Relaxed structures from a DFT study of ZrCl4 adsorbed on amorphous SiO2 with 2.1 OSiMe3 and 2.1 OH per nm²

They can include metastable forms and reference structures, such as a clean host or a free molecule. Learned potentials proposed many of the starting structures, and made any amorphous part.

A slab (C9Cl4H36O60Si32Zr), relaxed in r2SCAN+rVV10 with the first 34 atoms held:
142
Lattice="12.0481 0 0 -0.1842 12.0409 0 0 0 35" pbc="T T F"
H 6.495 8.504 5
H 1.397 2.37 5.221
H 5.891 4.253 5.189
H 11.44 11.547 5.236
O 0.269 11.591 5.618
O 0.771 2.226 5.933
O 8.161 3.645 6.092
H 10.633 4.226 6.212
Si 6.606 3.958 6.436
Si 6.571 8.685 6.449
Si 0.771 0.764 6.654
O 7.192 10.182 6.744
H 2.94 4.14 6.884
Si 9.444 3.98 7.027
O 5.941 2.668 7.147
O 7.549 7.546 7.092
O 5.076 8.57 7.086
O 2.237 0.405 7.21
O 6.488 5.182 7.481
O 9.145 0.083 7.704
O 11.695 0.874 7.784
O 9.067 5.368 7.81
O 3.884 10.753 7.875
O 9.703 2.679 7.951
Si 7.654 6.183 7.968
Si 7.948 10.878 8
Si 3.326 0.06 8.346
Si 10.2 1.178 8.301
Si 4.285 9.267 8.312
O 8.806 9.659 8.647
O 2.967 8.441 8.835
O 6.863 11.426 9.101
O 5.329 9.28 9.562
O 2.308 11.819 9.685
Si 3.018 4.295 8.324
O 3.031 5.892 8.439
O 4.476 1.163 8.664
Si 5.366 2.518 8.67
O 4.386 3.749 8.988
O 1.81 3.584 9.138
O 7.34 6.429 9.542
Si 2.85 7.012 9.557
O 6.53 2.647 9.816
O 10.325 1.085 9.907
O 1.393 6.763 10.225
Si 9.188 9.495 10.219
O 11.751 3.232 10.541
O 10.668 10.04 10.475
O 4.13 7.021 10.567
Si 1.319 3.3 10.66
Si 7.091 11.499 10.702
O 9.06 3.184 10.758
O 8.999 7.987 10.754
Si 10.462 2.35 10.922
Si 4.944 8.397 10.911
Si 7.621 2.462 11.003
Si 7.649 7.107 10.969
Si 2.006 0.291 11.134
O 7.918 0.88 11.069
O 8.171 10.383 11.104
O 2 1.923 11.216
O 0.298 11.868 11.324
O 6.399 8.011 11.493
O 1.699 4.569 11.616
Si 1.132 6.098 11.688
O 5.824 11.317 11.693
O 3.943 9.258 11.831
Si 11.429 10.63 11.77
O 7.923 6.075 12.187
O 11.647 6.095 12.238
O 0.28 9.394 12.273
O 2.704 11.588 12.274
O 10.702 1.848 12.432
O 7.204 2.832 12.538
O 1.872 7.164 12.669
O 10.393 11.246 12.877
Si 3.323 10.239 12.956
Si 1.101 8.453 13.309
Si 5.894 11.314 13.338
Si 10.329 0.707 13.51
O 8.741 0.907 13.802
Si 7.412 1.851 13.83
Si 8.174 6.398 13.754
Si 11.333 6.371 13.834
O 7.132 10.368 13.848
H 8.01 10.764 13.76
O 6.196 0.787 13.866
O 2.251 9.438 13.875
O 4.534 10.699 13.911
O 9.741 6.465 14.025
H 7.357 8.676 13.965
Cl 4.537 6.643 14.227
O -0.035 7.806 14.27
O 7.435 7.755 14.307
H 1.642 11.945 14.648
O 11.958 5.197 14.702
O 7.375 5.414 14.78
O 11.164 0.883 14.857
H 7.429 4.434 14.889
O 7.379 2.758 15.168
H 10.92 9.81 15.201
H 2.681 4.011 15.328
H 1.417 2.774 15.382
C 1.454 11.902 15.722
C 1.856 3.613 15.926
Zr 6.1 7.007 16.048
C 10.829 10.366 16.135
H 1.89 10.975 16.099
Si 11.68 12.02 16.087
H 2.175 0.695 16.177
H 4.804 1.197 16.192
Si 0.59 4.937 16.207
H 2.153 6.857 16.156
H 7.116 11.743 16.291
H 9.763 10.469 16.361
H 4.668 2.934 16.509
H 8.843 0.508 16.619
Si 7.003 2.152 16.735
Cl 5.319 9.135 16.666
C 5.157 2.013 16.825
H 10.725 3.541 16.844
C 1.371 6.503 16.832
C 7.787 0.472 16.891
H 2.277 3.238 16.862
H 11.259 9.74 16.921
H 0.634 7.299 16.957
C 11.222 4.407 17.286
Cl 8.175 7.125 17.29
H 10.484 5.21 17.363
Cl 5.004 5.512 17.514
C 11.635 0.867 17.702
H 0.127 1.815 17.71
H 7.69 4.365 17.672
H 1.842 6.324 17.802
H 7.729 0.145 17.934
H 4.842 1.806 17.851
H 10.592 1.066 17.953
C 7.765 3.315 17.956
H 8.822 3.085 18.102
H 11.531 4.14 18.299
H 0.004 0.245 18.499
H 7.264 3.21 18.922

A slab (C9Cl4H36O60Si32Zr), relaxed in r2SCAN+rVV10 with the first 34 atoms held:
142
Lattice="12.0481 0 0 -0.1842 12.0409 0 0 0 35" pbc="T T F"
H 6.495 8.504 5
H 1.397 2.37 5.221
H 5.891 4.253 5.189
H 11.44 11.547 5.236
O 0.269 11.591 5.618
O 0.771 2.226 5.933
O 8.161 3.645 6.092
H 10.633 4.226 6.212
Si 6.606 3.958 6.436
Si 6.571 8.685 6.449
Si 0.771 0.764 6.654
O 7.192 10.182 6.744
H 2.94 4.14 6.884
Si 9.444 3.98 7.027
O 5.941 2.668 7.147
O 7.549 7.546 7.092
O 5.076 8.57 7.086
O 2.237 0.405 7.21
O 6.488 5.182 7.481
O 9.145 0.083 7.704
O 11.695 0.874 7.784
O 9.067 5.368 7.81
O 3.884 10.753 7.875
O 9.703 2.679 7.951
Si 7.654 6.183 7.968
Si 7.948 10.878 8
Si 3.326 0.06 8.346
Si 10.2 1.178 8.301
Si 4.285 9.267 8.312
O 8.806 9.659 8.647
O 2.967 8.441 8.835
O 6.863 11.426 9.101
O 5.329 9.28 9.562
O 2.308 11.819 9.685
Si 3.019 4.295 8.324
O 3.032 5.892 8.439
O 4.476 1.163 8.664
Si 5.366 2.518 8.67
O 4.386 3.748 8.988
O 1.81 3.585 9.139
O 7.341 6.428 9.543
Si 2.85 7.012 9.557
O 6.53 2.647 9.815
O 10.325 1.084 9.907
O 1.393 6.763 10.225
Si 9.188 9.495 10.219
O 11.751 3.233 10.54
O 10.668 10.039 10.476
O 4.13 7.022 10.568
Si 1.318 3.301 10.66
Si 7.091 11.5 10.702
O 9.06 3.185 10.758
O 8.999 7.986 10.753
Si 10.462 2.35 10.921
Si 4.944 8.397 10.911
Si 7.621 2.463 11.003
Si 7.649 7.106 10.969
Si 2.006 0.291 11.134
O 7.918 0.88 11.069
O 8.17 10.383 11.104
O 1.999 1.923 11.215
O 0.299 11.866 11.325
O 6.399 8.011 11.492
O 1.698 4.569 11.617
Si 1.133 6.099 11.688
O 5.825 11.319 11.693
O 3.945 9.258 11.832
Si 11.428 10.629 11.772
O 7.923 6.076 12.189
O 11.648 6.099 12.24
O 0.276 9.393 12.278
O 2.705 11.589 12.274
O 10.702 1.849 12.431
O 7.204 2.834 12.537
O 1.875 7.166 12.668
O 10.39 11.247 12.877
Si 3.325 10.241 12.956
Si 1.103 8.453 13.311
Si 5.894 11.317 13.338
Si 10.328 0.707 13.509
O 8.741 0.91 13.802
Si 7.412 1.854 13.83
Si 8.173 6.405 13.755
Si 11.332 6.375 13.836
O 7.134 10.372 13.848
H 8.011 10.766 13.754
O 6.196 0.79 13.866
O 2.253 9.44 13.874
O 4.535 10.702 13.911
O 9.741 6.484 14.023
H 7.355 8.682 13.969
Cl 4.534 6.625 14.243
O -0.028 7.805 14.276
O 7.427 7.759 14.307
O 11.945 5.196 14.704
H 1.633 11.914 14.661
O 7.382 5.419 14.785
O 11.164 0.882 14.856
H 7.432 4.438 14.888
O 7.381 2.761 15.167
H 10.912 9.802 15.203
H 2.658 3.992 15.317
H 1.389 2.762 15.379
C 1.441 11.886 15.735
C 1.836 3.599 15.921
Zr 6.102 7.009 16.055
C 10.807 10.364 16.132
H 1.874 10.962 16.124
Si 11.666 12.015 16.089
H 2.165 0.683 16.181
H 4.79 1.224 16.185
Si 0.578 4.93 16.208
H 2.154 6.839 16.156
H 9.738 10.473 16.339
H 7.091 11.749 16.294
H 4.669 2.963 16.498
H 8.823 0.504 16.622
Si 6.996 2.162 16.734
Cl 5.319 9.139 16.662
C 5.149 2.039 16.818
H 10.703 3.547 16.847
C 1.37 6.49 16.834
C 7.767 0.476 16.894
H 2.261 3.222 16.854
H 11.221 9.741 16.93
H 0.639 7.291 16.96
C 11.208 4.409 17.288
Cl 8.181 7.135 17.29
H 10.477 5.218 17.367
Cl 5.013 5.525 17.538
C 11.616 0.864 17.703
H 0.106 1.812 17.711
H 7.708 4.369 17.666
H 4.827 1.836 17.843
H 1.842 6.307 17.802
H 7.706 0.15 17.937
H 10.572 1.061 17.949
C 7.762 3.32 17.956
H 8.814 3.074 18.116
H 11.517 4.14 18.3
H 12.03 0.244 18.503
H 7.249 3.228 18.917

A slab (C9Cl4H36O60Si32Zr), relaxed in r2SCAN+rVV10 with the first 34 atoms held:
142
Lattice="12.0481 0 0 -0.1842 12.0409 0 0 0 35" pbc="T T F"
H 6.495 8.504 5
H 1.397 2.37 5.221
H 5.891 4.253 5.189
H 11.44 11.547 5.236
O 0.269 11.591 5.618
O 0.771 2.226 5.933
O 8.161 3.645 6.092
H 10.633 4.226 6.212
Si 6.606 3.958 6.436
Si 6.571 8.685 6.449
Si 0.771 0.764 6.654
O 7.192 10.182 6.744
H 2.94 4.14 6.884
Si 9.444 3.98 7.027
O 5.941 2.668 7.147
O 7.549 7.546 7.092
O 5.076 8.57 7.086
O 2.237 0.405 7.21
O 6.488 5.182 7.481
O 9.145 0.083 7.704
O 11.695 0.874 7.784
O 9.067 5.368 7.81
O 3.884 10.753 7.875
O 9.703 2.679 7.951
Si 7.654 6.183 7.968
Si 7.948 10.878 8
Si 3.326 0.06 8.346
Si 10.2 1.178 8.301
Si 4.285 9.267 8.312
O 8.806 9.659 8.647
O 2.967 8.441 8.835
O 6.863 11.426 9.101
O 5.329 9.28 9.562
O 2.308 11.819 9.685
Si 3.019 4.295 8.324
O 3.032 5.892 8.439
O 4.476 1.163 8.664
Si 5.366 2.518 8.67
O 4.386 3.748 8.988
O 1.81 3.585 9.138
O 7.34 6.429 9.542
Si 2.85 7.012 9.557
O 6.53 2.647 9.815
O 10.325 1.084 9.907
O 1.393 6.763 10.224
Si 9.188 9.495 10.219
O 11.751 3.232 10.541
O 10.667 10.041 10.476
O 4.13 7.022 10.568
Si 1.318 3.3 10.659
Si 7.09 11.5 10.702
O 9.06 3.185 10.758
O 8.999 7.987 10.754
Si 10.462 2.35 10.921
Si 4.944 8.397 10.911
Si 7.621 2.463 11.003
Si 7.649 7.107 10.969
Si 2.005 0.291 11.134
O 7.917 0.88 11.069
O 8.17 10.383 11.104
O 2 1.923 11.215
O 0.297 11.868 11.323
O 6.399 8.011 11.493
O 1.699 4.569 11.616
Si 1.132 6.098 11.687
O 5.824 11.318 11.693
O 3.944 9.258 11.832
Si 11.429 10.631 11.77
O 7.924 6.076 12.187
O 11.647 6.096 12.237
O 0.279 9.395 12.274
O 2.703 11.588 12.274
O 10.701 1.849 12.432
O 7.204 2.833 12.537
O 1.872 7.165 12.668
O 10.393 11.247 12.878
Si 3.323 10.24 12.956
Si 1.101 8.453 13.309
Si 5.893 11.316 13.338
Si 10.328 0.707 13.51
O 8.74 0.907 13.802
Si 7.411 1.853 13.83
Si 8.174 6.398 13.755
Si 11.333 6.37 13.834
O 7.132 10.371 13.848
H 8.008 10.769 13.762
O 6.195 0.789 13.865
O 2.25 9.438 13.875
O 4.533 10.701 13.911
O 9.742 6.462 14.028
H 7.359 8.678 13.965
Cl 4.534 6.642 14.238
O -0.035 7.805 14.27
O 7.437 7.757 14.307
H 1.639 11.936 14.65
O 11.962 5.196 14.7
O 7.373 5.416 14.781
O 11.162 0.884 14.858
H 7.428 4.436 14.889
O 7.38 2.759 15.168
H 10.918 9.809 15.2
H 1.418 2.775 15.392
H 2.677 4.017 15.353
C 1.45 11.9 15.724
C 1.849 3.615 15.943
Zr 6.103 7.008 16.053
C 10.825 10.365 16.134
H 1.887 10.976 16.107
Si 11.676 12.02 16.087
H 2.172 0.697 16.174
H 4.793 1.214 16.181
Si 0.574 4.933 16.212
H 2.132 6.858 16.188
H 7.104 11.746 16.289
H 9.76 10.469 16.359
H 4.667 2.951 16.503
H 8.832 0.508 16.62
Si 6.996 2.156 16.734
Cl 5.334 9.142 16.665
C 5.15 2.026 16.818
H 10.704 3.529 16.817
C 7.776 0.474 16.891
H 2.262 3.239 16.882
C 1.342 6.5 16.853
H 11.255 9.739 16.921
H 0.6 7.293 16.969
C 11.194 4.395 17.27
H 10.453 5.197 17.341
Cl 8.182 7.12 17.289
Cl 5.004 5.526 17.53
C 11.628 0.865 17.703
H 0.117 1.814 17.714
H 7.684 4.365 17.677
H 4.83 1.819 17.843
H 1.8 6.319 17.829
H 7.715 0.146 17.933
H 10.584 1.06 17.953
C 7.756 3.315 17.959
H 8.812 3.084 18.109
H 11.49 4.124 18.286
H -0.003 0.242 18.501
H 7.252 3.208 18.923

A slab (C9Cl4H36O60Si32Zr), relaxed in r2SCAN+rVV10 with the first 34 atoms held:
142
Lattice="12.0481 0 0 -0.1842 12.0409 0 0 0 35" pbc="T T F"
H 6.495 8.504 5
H 1.397 2.37 5.221
H 5.891 4.253 5.189
H 11.44 11.547 5.236
O 0.269 11.591 5.618
O 0.771 2.226 5.933
O 8.161 3.645 6.092
H 10.633 4.226 6.212
Si 6.606 3.958 6.436
Si 6.571 8.685 6.449
Si 0.771 0.764 6.654
O 7.192 10.182 6.744
H 2.94 4.14 6.884
Si 9.444 3.98 7.027
O 5.941 2.668 7.147
O 7.549 7.546 7.092
O 5.076 8.57 7.086
O 2.237 0.405 7.21
O 6.488 5.182 7.481
O 9.145 0.083 7.704
O 11.695 0.874 7.784
O 9.067 5.368 7.81
O 3.884 10.753 7.875
O 9.703 2.679 7.951
Si 7.654 6.183 7.968
Si 7.948 10.878 8
Si 3.326 0.06 8.346
Si 10.2 1.178 8.301
Si 4.285 9.267 8.312
O 8.806 9.659 8.647
O 2.967 8.441 8.835
O 6.863 11.426 9.101
O 5.329 9.28 9.562
O 2.308 11.819 9.685
Si 3.018 4.295 8.324
O 3.033 5.891 8.436
O 4.476 1.163 8.663
Si 5.365 2.518 8.67
O 4.385 3.748 8.989
O 1.809 3.584 9.138
O 7.34 6.428 9.542
Si 2.849 7.011 9.555
O 6.53 2.647 9.814
O 10.324 1.084 9.907
O 1.391 6.762 10.219
Si 9.188 9.494 10.219
O 11.749 3.231 10.54
O 10.667 10.039 10.475
O 4.129 7.02 10.565
Si 1.316 3.299 10.659
Si 7.089 11.499 10.702
O 9.059 3.183 10.761
O 8.998 7.986 10.753
Si 10.46 2.348 10.923
Si 4.942 8.396 10.91
Si 7.619 2.462 11.003
Si 7.648 7.107 10.968
Si 2.004 0.289 11.135
O 7.914 0.879 11.07
O 8.169 10.383 11.103
O 1.996 1.921 11.216
O 0.299 11.86 11.328
O 6.398 8.011 11.492
O 1.696 4.568 11.614
Si 1.129 6.098 11.682
O 5.821 11.313 11.69
O 3.94 9.255 11.829
Si 11.423 10.627 11.774
O 7.923 6.076 12.187
O 11.643 6.1 12.229
O 0.26 9.387 12.289
O 2.703 11.587 12.275
O 10.703 1.848 12.434
O 7.197 2.835 12.536
O 1.871 7.164 12.661
O 10.381 11.248 12.873
Si 3.32 10.236 12.955
Si 1.097 8.446 13.313
Si 5.89 11.312 13.335
Si 10.321 0.707 13.51
H 8.008 10.761 13.746
O 8.734 0.915 13.802
Si 7.401 1.854 13.828
Si 8.173 6.397 13.755
Si 11.331 6.359 13.829
O 7.131 10.369 13.845
O 6.189 0.786 13.859
O 2.247 9.434 13.872
O 4.532 10.695 13.91
O 9.74 6.456 14.028
H 7.356 8.675 13.963
Cl 4.534 6.643 14.229
O -0.026 7.785 14.28
O 7.439 7.756 14.31
O 11.951 5.168 14.677
H 1.61 11.88 14.705
O 7.369 5.414 14.778
O 11.153 0.872 14.862
H 7.421 4.433 14.887
O 7.36 2.759 15.167
H 10.86 9.785 15.17
H 2.62 3.93 15.341
H 1.351 2.699 15.378
C 1.398 11.83 15.774
C 1.787 3.535 15.93
Zr 6.097 7.004 16.05
H 4.743 1.242 16.129
C 10.735 10.339 16.1
H 1.81 10.892 16.15
Si 11.618 11.979 16.097
H 2.123 0.609 16.25
Si 0.524 4.865 16.198
H 2.1 6.772 16.235
H 9.663 10.46 16.279
H 7.032 11.74 16.289
H 4.631 2.977 16.467
H 8.766 0.491 16.616
Si 6.946 2.155 16.726
Cl 5.334 9.141 16.657
C 5.098 2.043 16.78
H 10.641 3.454 16.75
C 7.71 0.466 16.889
H 2.196 3.156 16.869
C 1.295 6.41 16.881
H 11.118 9.703 16.903
H 0.56 7.209 16.999
C 11.116 4.322 17.214
H 10.372 5.121 17.266
Cl 8.17 7.103 17.297
Cl 4.979 5.53 17.521
C 11.55 0.808 17.718
H 0.054 1.747 17.75
H 7.644 4.353 17.686
H 4.758 1.829 17.797
H 7.649 0.141 17.932
H 1.735 6.209 17.861
H 10.505 1.017 17.95
C 7.697 3.302 17.968
H 8.746 3.056 18.138
H 11.386 4.053 18.237
H 11.942 0.17 18.516
H 7.171 3.201 18.92

A slab (C9Cl4H36O60Si32Zr), relaxed in r2SCAN+rVV10 with the first 34 atoms held:
142
Lattice="12.0481 0 0 -0.1842 12.0409 0 0 0 35" pbc="T T F"
H 6.495 8.504 5
H 1.397 2.37 5.221
H 5.891 4.253 5.189
H 11.44 11.547 5.236
O 0.269 11.591 5.618
O 0.771 2.226 5.933
O 8.161 3.645 6.092
H 10.633 4.226 6.212
Si 6.606 3.958 6.436
Si 6.571 8.685 6.449
Si 0.771 0.764 6.654
O 7.192 10.182 6.744
H 2.94 4.14 6.884
Si 9.444 3.98 7.027
O 5.941 2.668 7.147
O 7.549 7.546 7.092
O 5.076 8.57 7.086
O 2.237 0.405 7.21
O 6.488 5.182 7.481
O 9.145 0.083 7.704
O 11.695 0.874 7.784
O 9.067 5.368 7.81
O 3.884 10.753 7.875
O 9.703 2.679 7.951
Si 7.654 6.183 7.968
Si 7.948 10.878 8
Si 3.326 0.06 8.346
Si 10.2 1.178 8.301
Si 4.285 9.267 8.312
O 8.806 9.659 8.647
O 2.967 8.441 8.835
O 6.863 11.426 9.101
O 5.329 9.28 9.562
O 2.308 11.819 9.685
Si 3.016 4.298 8.329
O 3.027 5.895 8.449
O 4.475 1.161 8.659
Si 5.367 2.514 8.67
O 4.384 3.744 8.99
O 1.801 3.608 9.153
O 7.314 6.438 9.535
Si 2.844 7.016 9.566
O 6.531 2.619 9.814
O 10.334 1.093 9.905
Si 9.191 9.477 10.215
O 1.399 6.777 10.258
O 11.729 3.264 10.549
O 10.666 10.025 10.477
O 4.128 7.027 10.575
Si 1.295 3.323 10.67
O 8.985 7.97 10.738
Si 7.091 11.489 10.7
O 9.044 3.169 10.789
Si 10.458 2.351 10.934
Si 4.941 8.404 10.909
Si 7.609 2.434 11.018
Si 7.645 7.084 10.97
Si 2.004 0.301 11.133
O 7.938 0.854 11.076
O 8.158 10.353 11.105
O 1.965 1.933 11.208
O 0.319 11.823 11.348
O 6.377 7.971 11.532
O 1.686 4.583 11.642
Si 1.157 6.129 11.735
O 5.825 11.29 11.68
O 3.946 9.264 11.836
Si 11.414 10.61 11.787
O 7.91 6.024 12.156
O 11.691 6.164 12.317
O 0.228 9.348 12.302
O 2.754 11.644 12.26
O 10.733 1.827 12.426
O 7.133 2.777 12.533
O 1.94 7.195 12.693
O 10.348 11.246 12.849
Si 3.346 10.289 12.94
H 7.89 10.15 13.18
Si 1.141 8.479 13.328
Si 5.94 11.229 13.329
Si 10.327 0.703 13.516
Si 8.323 6.247 13.72
H 6.453 7.485 13.722
Si 7.375 1.822 13.848
O 9.717 7.049 13.791
O 2.242 9.53 13.848
O 7.125 10.214 13.765
O 6.239 0.687 13.875
O 8.778 1.019 13.878
Si 11.254 6.553 13.863
O 4.549 10.691 13.92
O 7.131 7.234 14.371
O 0.104 7.827 14.38
O 8.507 4.906 14.538
O 11.233 0.825 14.825
H 7.857 4.213 14.758
O 11.503 5.304 14.809
O 7.167 2.743 15.149
Cl 4.374 7.603 15.185
H 10.753 9.728 15.178
H 1.577 11.224 15.309
H 4.108 2.223 15.371
H 0.944 2.807 15.539
H 2.111 4.119 15.76
H 5.426 5.015 15.977
C 10.463 10.339 16.033
H 9.388 10.535 15.955
H 4.766 0.779 16.145
C 1.233 3.633 16.194
C 1.2 11.709 16.209
Si 11.408 11.933 16.171
H 1.887 0.632 16.307
C 4.628 1.855 16.259
Si 11.888 4.854 16.364
Zr 6.379 8.082 16.435
Si 6.223 2.756 16.549
H 10.028 3.247 16.509
C 5.927 4.564 16.84
Cl 6.413 10.397 16.768
H 1.287 6.798 16.885
H 10.61 9.732 16.929
H 6.878 5.075 17.019
Cl 8.604 7.419 16.974
H 3.969 2.019 17.117
C 10.359 4.103 17.101
H 9.555 4.84 17.109
H 1.499 11.09 17.059
H 1.529 3.216 17.16
C 0.389 6.353 17.319
H 11.658 7.119 17.34
C 11.055 0.778 17.712
H 7.5 0.972 17.691
H 9.994 1.029 17.702
H 5.293 4.735 17.711
H 11.621 1.696 17.872
C 7.212 1.999 17.922
H 8.118 2.577 18.115
H 10.527 3.767 18.127
H 0.616 6.084 18.354
Cl 5.446 7.518 18.505
H 11.231 0.123 18.57
H 6.626 1.975 18.844

A slab (C9H36O60Si32), relaxed in r2SCAN+rVV10 with the first 34 atoms held:
137
Lattice="12.0481 0 0 -0.1842 12.0409 0 0 0 31" pbc="T T F"
H 6.495 8.504 5
H 1.397 2.37 5.221
H 5.891 4.253 5.189
H 11.44 11.547 5.236
O 0.269 11.591 5.618
O 0.771 2.226 5.933
O 8.161 3.645 6.092
H 10.633 4.226 6.212
Si 6.606 3.958 6.436
Si 6.571 8.685 6.449
Si 0.771 0.764 6.654
O 7.192 10.182 6.744
H 2.94 4.14 6.884
Si 9.444 3.98 7.027
O 5.941 2.668 7.147
O 7.549 7.546 7.092
O 5.076 8.57 7.086
O 2.237 0.405 7.21
O 6.488 5.182 7.481
O 9.145 0.083 7.704
O 11.695 0.874 7.784
O 9.067 5.368 7.81
O 3.884 10.753 7.875
O 9.703 2.679 7.951
Si 7.654 6.183 7.968
Si 7.948 10.878 8
Si 3.326 0.06 8.346
Si 10.2 1.178 8.301
Si 4.285 9.267 8.312
O 8.806 9.659 8.647
O 2.967 8.441 8.835
O 6.863 11.426 9.101
O 5.329 9.28 9.562
O 2.308 11.819 9.685
Si 3.014 4.296 8.331
O 3.018 5.892 8.452
O 4.473 1.162 8.661
Si 5.366 2.514 8.669
O 4.384 3.745 8.989
O 1.805 3.6 9.161
O 7.321 6.435 9.53
Si 2.854 7.017 9.569
O 6.529 2.617 9.814
O 10.33 1.089 9.907
Si 9.206 9.471 10.209
O 1.411 6.781 10.271
O 10.688 10.014 10.468
O 11.734 3.248 10.559
O 4.143 7.02 10.568
Si 1.301 3.313 10.678
O 9.009 7.963 10.721
Si 7.103 11.475 10.7
O 9.04 3.161 10.797
Si 10.454 2.345 10.936
Si 4.965 8.393 10.907
Si 7.602 2.432 11.021
Si 7.664 7.08 10.966
Si 2.013 0.292 11.14
O 7.925 0.85 11.087
O 8.188 10.36 11.102
O 1.978 1.926 11.221
O 0.322 11.831 11.362
O 6.411 7.995 11.496
O 1.681 4.577 11.651
Si 1.156 6.125 11.739
O 5.848 11.249 11.694
O 3.953 9.24 11.838
Si 11.418 10.609 11.78
O 7.951 6.018 12.133
O 11.686 6.173 12.31
O 0.256 9.369 12.314
O 2.76 11.617 12.268
O 10.724 1.819 12.432
O 7.115 2.77 12.536
O 1.939 7.18 12.713
O 10.327 11.234 12.831
Si 3.359 10.262 12.944
Si 1.146 8.475 13.336
H 7.986 10.27 13.349
Si 5.954 11.205 13.338
Si 10.304 0.689 13.502
Si 8.262 6.312 13.721
Si 11.227 6.568 13.846
O 9.703 7.072 13.798
O 7.15 10.218 13.83
O 6.231 0.669 13.876
O 8.762 1.021 13.89
Si 7.351 1.823 13.853
O 2.273 9.495 13.877
O 4.572 10.64 13.93
H 7.025 8.161 14.158
O 7.118 7.23 14.397
O 0.089 7.838 14.377
O 8.472 4.948 14.526
H 7.799 4.278 14.714
O 11.211 0.762 14.818
O 11.5 5.322 14.801
H 4.041 2.103 15.191
O 7.122 2.736 15.157
H 10.561 9.683 15.224
H 5.145 5.056 15.489
H 1.353 10.944 15.646
H 0.662 2.71 15.665
H 1.96 3.898 15.812
H 9.136 10.538 15.829
C 10.191 10.325 16.025
C 4.523 1.888 16.148
H 4.751 0.821 16.17
Si 11.181 11.893 16.211
C 1.038 3.535 16.273
Si 6.031 2.939 16.424
C 5.596 4.743 16.435
Si 11.837 4.909 16.369
C 0.943 11.558 16.45
H 1.694 0.45 16.479
H 9.784 3.566 16.613
H 6.47 5.378 16.599
H 1.437 6.715 16.796
H 3.795 2.095 16.937
H 10.235 9.746 16.952
C 10.243 4.385 17.171
H 4.876 4.956 17.23
H 9.534 5.216 17.173
H 1.293 3.145 17.262
C 0.506 6.382 17.258
H 11.862 7.228 17.251
H 9.654 1.147 17.444
H 1.12 11.028 17.39
C 10.687 0.845 17.63
H 11.271 1.748 17.806
H 7.178 1.379 17.965
C 6.91 2.438 17.982
H 7.824 3.018 18.126
H 10.397 4.06 18.202
H 0.718 6.132 18.301
H 10.7 0.251 18.547
H 6.269 2.602 18.852
